Relaxed crystal structures

Mn5Co6Ge (P-3m1), relaxed in r2SCAN:
{"group": "P-3m1", "cell": {"a": 4.014, "c": 9.867}, "sites": [["Ge", "1a", 0, 0, 0], ["Mn", "1b", 0, 0, 0.5], ["Mn", "2d", "1/3", "2/3", 0.3341], ["Mn", "2d", "1/3", "2/3", 0.8333], ["Co", "2c", 0, 0, 0.2496], ["Co", "2d", "1/3", "2/3", 0.0844], ["Co", "2d", "1/3", "2/3", 0.5841]]}
